Relaxed structures: R3m GeTe(11-20) on I-42d SiO2(100)

4 cells of GeTe(11-20) on 3 of SiO2(100), with [1-10-1] along [011]; the film is strained by +1.8% and +1.3% in the plane and −0.5% along its normal. The learned potential PET-MAD placed the film on the substrate, for up to three pairs of terminations. DFT then relaxed up to 6 Å on each side of the interface, with the rest of the substrate held and the rest of the film rigid, and the same atoms of each slab alone.

The interface (44 Ge, 96 O, 48 Si and 44 Te atoms), relaxed in r2SCAN+rVV10:
232
Lattice="4.8856 7.2981 0 -9.7713 7.2981 0 0 0 56" pbc="T T F"
O -0.798 0.757 7.092
O -5.683 8.055 7.092
O -0.798 8.055 7.092
O 1.068 2.741 7.766
O -3.818 10.039 7.766
O 1.068 10.039 7.766
Si -0.168 1.635 8.15
Si -5.054 8.933 8.15
Si -0.168 8.933 8.15
Si -2.716 3.279 8.729
Si 2.17 3.279 8.729
Si -2.716 10.577 8.729
O -1.26 2.753 8.879
O -6.145 10.051 8.879
O -1.26 10.051 8.879
O 0.542 1.015 9.528
O -3.023 4.591 9.549
O 1.863 4.591 9.549
O -4.343 8.313 9.528
O 0.542 8.313 9.528
O -3.023 11.889 9.549
O -6.028 6.358 10.206
O -1.142 6.358 10.206
O 3.744 6.358 10.206
Si -9.73 7.345 10.714
Si -4.845 7.345 10.714
Si 0.041 7.345 10.714
Si -7.282 5.525 10.759
Si -2.396 5.525 10.759
Si 2.49 5.525 10.759
O -8.48 6.47 11.249
O -3.594 6.47 11.249
O 1.292 6.47 11.249
O -1.917 4.554 11.947
O 2.968 4.554 11.947
O -1.917 11.852 11.947
O -0.528 0.913 11.954
O -5.414 8.211 11.954
O -0.528 8.211 11.954
O -3.664 2.737 12.653
O 1.221 2.737 12.653
O -3.664 10.035 12.653
Si 0 1.825 13.18
Si -2.443 3.649 13.18
Si 2.443 3.649 13.18
Si -4.886 9.123 13.18
Si 0 9.123 13.18
Si -2.443 10.947 13.18
O -1.221 2.737 13.707
O -6.107 10.035 13.707
O -1.221 10.035 13.707
O 0.527 0.912 14.402
O -2.97 4.561 14.402
O 1.916 4.561 14.402
O -4.358 8.21 14.402
O 0.527 8.21 14.402
O -2.97 11.859 14.402
O -6.107 6.386 15.096
O -1.221 6.386 15.096
O 3.664 6.386 15.096
Si 0 0 15.623
Si -7.328 5.474 15.623
Si -2.443 5.474 15.623
Si 2.443 5.474 15.623
Si -4.886 7.298 15.623
Si 0 7.298 15.623
O -8.55 6.386 16.15
O -3.664 6.386 16.15
O 1.221 6.386 16.15
O -0.527 0.912 16.844
O -1.916 4.561 16.844
O 2.97 4.561 16.844
O -5.413 8.21 16.844
O -0.527 8.21 16.844
O -1.916 11.859 16.844
O -3.664 2.737 17.539
O 1.221 2.737 17.539
O -3.664 10.035 17.539
Si 0 1.825 18.066
Si -2.443 3.649 18.066
Si 2.443 3.649 18.066
Si -4.886 9.123 18.066
Si 0 9.123 18.066
Si -2.443 10.947 18.066
O -1.221 2.737 18.593
O -6.107 10.035 18.593
O -1.221 10.035 18.593
O 0.527 0.912 19.287
O -2.97 4.561 19.287
O 1.916 4.561 19.287
O -4.358 8.21 19.287
O 0.527 8.21 19.287
O -2.97 11.859 19.287
O -6.107 6.386 19.981
O -1.221 6.386 19.981
O 3.664 6.386 19.981
Si 0 0 20.509
Si -7.328 5.474 20.509
Si -2.443 5.474 20.509
Si 2.443 5.474 20.509
Si -4.886 7.298 20.509
Si 0 7.298 20.509
O -3.662 6.388 21.032
O 1.223 6.382 21.033
O -3.661 13.681 21.043
O -1.985 4.492 21.707
O 2.997 4.546 21.703
O -1.856 11.826 21.663
O -0.522 0.887 21.753
O -0.541 8.138 21.78
O -5.346 8.226 21.753
O 1.19 2.759 22.337
O 1.216 9.868 22.527
O -3.735 10.202 22.497
Si 0.002 1.849 22.936
Si -2.487 3.583 22.945
Si 2.412 3.644 22.902
Si -2.411 11.016 22.936
Si -0.074 9.034 23.047
Si -4.893 9.184 22.972
O -1.221 2.738 23.48
O -6.184 10.003 23.474
O -1.274 10.023 23.461
O -3.034 4.512 24.136
O 1.878 4.572 24.103
O -2.734 12.101 24.075
O 0.584 1.031 24.215
O -4.337 8.344 24.235
O 0.237 8.181 24.373
O 3.704 6.45 24.534
O -1.085 6.01 25.081
Si 2.567 5.503 25.228
O -6.161 6.764 25.252
Si 4.854 7.293 25.293
Si -2.491 5.292 25.441
Si -7.256 5.573 25.433
Si -4.745 7.49 25.546
Si -0.033 7.164 25.631
O -3.617 6.39 25.8
O 1.437 6.476 25.818
O -3.745 13.631 25.844
O -6.448 11.931 26.351
O -1.915 11.791 26.542
O -2.379 4.311 26.709
Te -0.809 1.131 27.432
Te -4.47 9.008 27.568
Ge -6.856 10.859 27.757
Ge -3.469 3.45 27.88
Ge -1.264 7.27 27.86
Te -5.842 5.075 28.243
Te 0.547 5.221 28.366
Ge -8.651 6.741 28.492
Ge 2.469 6.968 29.572
Ge -5.136 7.453 29.891
Te -5.409 12.219 29.928
Ge -2.3 10.618 30.007
Te -0.277 8.694 30.061
Te -2.741 4.91 30.203
Ge -0.347 3.565 30.276
Te -7.655 8.525 30.268
Te -6.344 4.856 32.13
Ge -1.555 7.232 32.111
Te -1.534 1.185 32.179
Ge -3.884 3.405 32.207
Te -3.978 8.687 32.154
Te 0.878 5.011 32.278
Ge -8.896 7.072 32.297
Ge -6.507 10.832 32.262
Ge -0.294 3.493 34.266
Te -2.765 4.943 34.264
Ge -5.179 7.142 34.266
Ge 2.149 7.142 34.266
Te -7.65 8.592 34.264
Te -0.322 8.592 34.264
Ge -2.736 10.791 34.266
Te -5.207 12.241 34.264
Te -1.543 1.294 36.341
Ge -3.958 3.493 36.343
Te -6.429 4.943 36.341
Te 0.9 4.943 36.341
Ge -8.843 7.142 36.343
Ge -1.515 7.142 36.343
Te -3.986 8.592 36.341
Ge -6.401 10.791 36.343
Ge -0.294 3.493 38.42
Te -2.765 4.943 38.417
Ge -5.179 7.142 38.42
Ge 2.149 7.142 38.42
Te -7.65 8.592 38.417
Te -0.322 8.592 38.417
Ge -2.736 10.791 38.42
Te -5.207 12.241 38.417
Te -1.543 1.294 40.494
Ge -3.958 3.493 40.496
Te -6.429 4.943 40.494
Te 0.9 4.943 40.494
Ge -8.843 7.142 40.496
Ge -1.515 7.142 40.496
Te -3.986 8.592 40.494
Ge -6.401 10.791 40.496
Ge -0.294 3.493 42.573
Te -2.765 4.943 42.571
Ge -5.179 7.142 42.573
Ge 2.149 7.142 42.573
Te -7.65 8.592 42.571
Te -0.322 8.592 42.571
Ge -2.736 10.791 42.573
Te -5.207 12.241 42.571
Te -1.538 1.253 44.646
Ge -4.088 3.483 44.558
Te -6.424 4.902 44.646
Te 0.905 4.902 44.646
Ge -8.974 7.132 44.558
Ge -1.645 7.132 44.558
Te -3.981 8.552 44.646
Ge -6.531 10.781 44.558
Te -2.78 4.863 46.82
Te -7.666 8.512 46.82
Te -0.337 8.512 46.82
Te -5.223 12.161 46.82
Ge -0.382 3.288 46.992
Ge -5.267 6.937 46.992
Ge 2.061 6.937 46.992
Ge -2.825 10.586 46.992
Ge -4.231 3.275 48.611
Ge -9.116 6.924 48.611
Ge -1.788 6.924 48.611
Ge -6.673 10.573 48.611
Te -1.533 1.207 48.861
Te -6.419 4.856 48.861
Te 0.91 4.856 48.861
Te -3.976 8.505 48.861

The strained slab of R3m GeTe(11-20) alone (44 Ge and 44 Te atoms), relaxed in r2SCAN+rVV10:
88
Lattice="4.8856 7.2981 0 -9.7713 7.2981 0 0 0 34.56" pbc="T T F"
Te -1.462 1.174 6.886
Te -6.348 4.823 6.885
Te 0.982 4.822 6.886
Te -3.905 8.471 6.886
Ge -4.2 3.278 7.103
Ge -9.085 6.927 7.103
Ge -1.756 6.927 7.104
Ge -6.641 10.575 7.103
Ge -0.313 3.277 8.768
Ge -5.199 6.926 8.768
Ge 2.13 6.926 8.769
Ge -2.756 10.575 8.768
Te -2.723 4.852 8.899
Te -7.608 8.501 8.899
Te -0.28 8.502 8.899
Te -5.166 12.15 8.899
Te -1.478 1.225 11.031
Te -6.364 4.874 11.031
Te 0.965 4.874 11.031
Te -3.921 8.523 11.031
Ge -4.029 3.476 11.146
Ge -8.914 7.125 11.146
Ge -1.586 7.125 11.146
Ge -6.471 10.774 11.146
Ge -0.228 3.483 13.129
Te -2.699 4.933 13.126
Ge -5.114 7.132 13.129
Ge 2.215 7.132 13.129
Te -7.585 8.582 13.126
Te -0.256 8.582 13.126
Ge -2.671 10.781 13.129
Te -5.142 12.231 13.126
Te -1.478 1.284 15.203
Ge -3.892 3.483 15.205
Te -6.363 4.933 15.203
Te 0.965 4.933 15.203
Ge -8.778 7.132 15.205
Ge -1.449 7.132 15.205
Te -3.92 8.582 15.203
Ge -6.335 10.781 15.205
Ge -0.228 3.483 17.282
Te -2.699 4.933 17.28
Ge -5.114 7.132 17.282
Ge 2.215 7.132 17.282
Te -7.585 8.582 17.28
Te -0.256 8.582 17.28
Ge -2.671 10.781 17.282
Te -5.142 12.231 17.28
Te -1.478 1.284 19.357
Ge -3.892 3.483 19.359
Te -6.363 4.933 19.357
Te 0.965 4.933 19.357
Ge -8.778 7.132 19.359
Ge -1.449 7.132 19.359
Te -3.92 8.582 19.357
Ge -6.335 10.781 19.359
Ge -0.228 3.483 21.436
Te -2.699 4.933 21.434
Ge -5.114 7.132 21.436
Ge 2.215 7.132 21.436
Te -7.585 8.582 21.434
Te -0.256 8.582 21.434
Ge -2.671 10.781 21.436
Te -5.142 12.231 21.434
Ge -4.022 3.473 23.421
Ge -8.908 7.122 23.421
Ge -1.58 7.122 23.421
Ge -6.465 10.771 23.421
Te -1.472 1.244 23.509
Te -6.358 4.893 23.509
Te 0.97 4.893 23.509
Te -3.915 8.542 23.509
Te -2.715 4.853 25.683
Te -7.6 8.502 25.683
Te -0.272 8.502 25.683
Te -5.157 12.151 25.683
Ge -0.316 3.278 25.855
Ge -5.202 6.927 25.855
Ge 2.127 6.927 25.855
Ge -2.759 10.576 25.855
Ge -4.165 3.265 27.473
Ge -9.051 6.914 27.473
Ge -1.722 6.914 27.473
Ge -6.608 10.563 27.473
Te -1.468 1.197 27.724
Te -6.353 4.847 27.724
Te 0.975 4.847 27.724
Te -3.91 8.496 27.724
